Relaxed structures: Fm-3m SrF2(110) on P-43m Cu3TaSe4(110)

2 cells of SrF2(110) on 1 of Cu3TaSe4(110), with [001] along [001]; the film is strained by −2.7% and −2.7% in the plane and +2.4% along its normal. The learned potential PET-MAD placed the film on the substrate, for up to three pairs of terminations. DFT then relaxed up to 6 Å on each side of the interface, with the rest of the substrate held and the rest of the film rigid, and the same atoms of each slab alone.

The interface (15 Cu, 36 F, 20 Se, 18 Sr and 5 Ta atoms), relaxed in r2SCAN+rVV10:
94
Lattice="5.6194 0 0 0 7.947 0 0 0 51.84" pbc="T T F"
Se 4.286 4.203 6.625
Cu 3.056 6.09 7.121
Se 1.407 2.013 8.573
Cu 0.009 3.996 8.642
Ta 2.814 3.965 8.59
Se 1.389 6.023 8.736
Se 4.221 0.001 10.614
Cu 2.747 1.962 10.594
Se 4.204 3.929 10.605
Cu 2.856 5.931 10.663
Cu 0 0 12.609
Ta 2.81 0 12.609
Se 1.397 1.998 12.609
Se 1.397 5.949 12.609
Se 4.222 0 14.607
Cu 2.81 1.987 14.596
Se 4.222 3.973 14.585
Cu 2.81 5.96 14.596
Se 1.397 1.976 16.583
Cu 0 3.973 16.583
Ta 2.81 3.973 16.583
Se 1.397 5.971 16.583
Se 4.222 0 18.558
Cu 2.81 1.987 18.569
Se 4.222 3.973 18.58
Cu 2.81 5.96 18.569
Cu 0 0 20.556
Ta 2.81 0 20.556
Se 1.397 1.998 20.556
Se 1.397 5.949 20.556
Cu 2.796 1.985 22.539
Se 4.225 3.979 22.49
Cu 2.828 5.967 22.546
Se 4.227 0.009 22.551
Se 1.415 2 24.537
Cu 0.043 3.997 24.458
Ta 2.835 3.958 24.503
Se 1.448 6.023 24.58
Se 4.259 3.893 26.442
Cu 2.894 5.789 26.422
F 2.651 6.352 28.272
Sr 1.142 0.326 28.563
F 5.413 2.233 28.643
F 2.521 2.254 28.609
Sr 1.129 4.199 28.573
F 5.492 6.252 28.595
Sr 4.013 6.251 30.545
F 2.528 0.227 30.568
F 5.409 0.29 30.621
Sr 3.954 2.267 30.563
F 5.404 4.248 30.613
F 2.533 4.323 30.55
Sr 1.171 0.283 32.674
F 2.597 2.276 32.657
F 5.356 2.274 32.678
Sr 1.172 4.264 32.673
F 2.616 6.245 32.665
F 5.357 6.245 32.661
F 2.549 0.286 34.75
F 5.415 0.288 34.749
F 2.549 4.26 34.75
F 5.415 4.261 34.749
Sr 3.983 2.274 34.75
Sr 3.983 6.247 34.75
Sr 1.173 0.287 36.84
F 2.606 2.274 36.84
F 5.359 2.273 36.84
Sr 1.173 4.261 36.84
F 2.606 6.248 36.84
F 5.359 6.247 36.84
F 2.549 0.286 38.93
F 5.415 0.288 38.93
Sr 3.983 2.274 38.93
F 2.549 4.26 38.93
F 5.415 4.261 38.93
Sr 3.983 6.247 38.93
Sr 1.174 0.287 41.002
F 2.613 2.273 41.031
F 5.356 2.272 41.032
Sr 1.174 4.26 41.002
F 2.613 6.246 41.031
F 5.356 6.246 41.032
F 2.548 0.284 43.088
F 5.417 0.284 43.089
F 2.548 4.258 43.088
F 5.417 4.258 43.089
Sr 3.982 2.271 43.165
Sr 3.982 6.244 43.165
Sr 1.173 0.282 45.061
Sr 1.173 4.256 45.061
F 2.541 2.269 45.192
F 5.428 2.269 45.193
F 2.541 6.243 45.192
F 5.428 6.242 45.193

The strained slab of Fm-3m SrF2(110) alone (36 F and 18 Sr atoms), relaxed in r2SCAN+rVV10:
54
Lattice="5.6194 0 0 0 7.947 0 0 0 30.24" pbc="T T F"
F 2.547 2.278 6.768
F 5.434 2.276 6.769
F 5.435 6.248 6.77
F 2.548 6.251 6.765
Sr 1.18 0.289 6.901
Sr 1.181 4.263 6.902
Sr 3.99 2.279 8.793
Sr 3.991 6.253 8.793
F 2.557 0.29 8.871
F 5.423 0.293 8.872
F 2.559 4.266 8.872
F 5.425 4.264 8.874
F 2.615 2.281 10.932
F 5.36 2.278 10.933
F 2.619 6.256 10.932
F 5.362 6.255 10.931
Sr 1.181 0.295 10.961
Sr 1.183 4.269 10.962
F 2.557 0.294 13.031
F 5.423 0.296 13.031
Sr 3.991 2.282 13.032
F 2.557 4.268 13.031
F 5.423 4.269 13.031
Sr 3.991 6.255 13.032
Sr 1.181 0.295 15.122
F 2.613 2.283 15.121
F 5.367 2.281 15.122
Sr 1.181 4.269 15.122
F 2.613 6.256 15.121
F 5.367 6.255 15.122
F 2.557 0.294 17.212
F 5.423 0.296 17.212
Sr 3.991 2.282 17.212
F 2.557 4.268 17.212
F 5.423 4.269 17.212
Sr 3.991 6.255 17.212
Sr 1.181 0.295 19.283
F 2.62 2.281 19.313
F 5.363 2.28 19.313
Sr 1.181 4.268 19.283
F 2.62 6.254 19.313
F 5.363 6.254 19.313
F 2.556 0.292 21.37
F 5.424 0.292 21.371
Sr 3.99 2.279 21.447
F 2.556 4.266 21.37
F 5.424 4.266 21.371
Sr 3.99 6.252 21.447
Sr 1.181 0.29 23.343
Sr 1.181 4.264 23.343
F 2.549 2.277 23.474
F 5.436 2.277 23.475
F 2.549 6.251 23.474
F 5.436 6.25 23.475
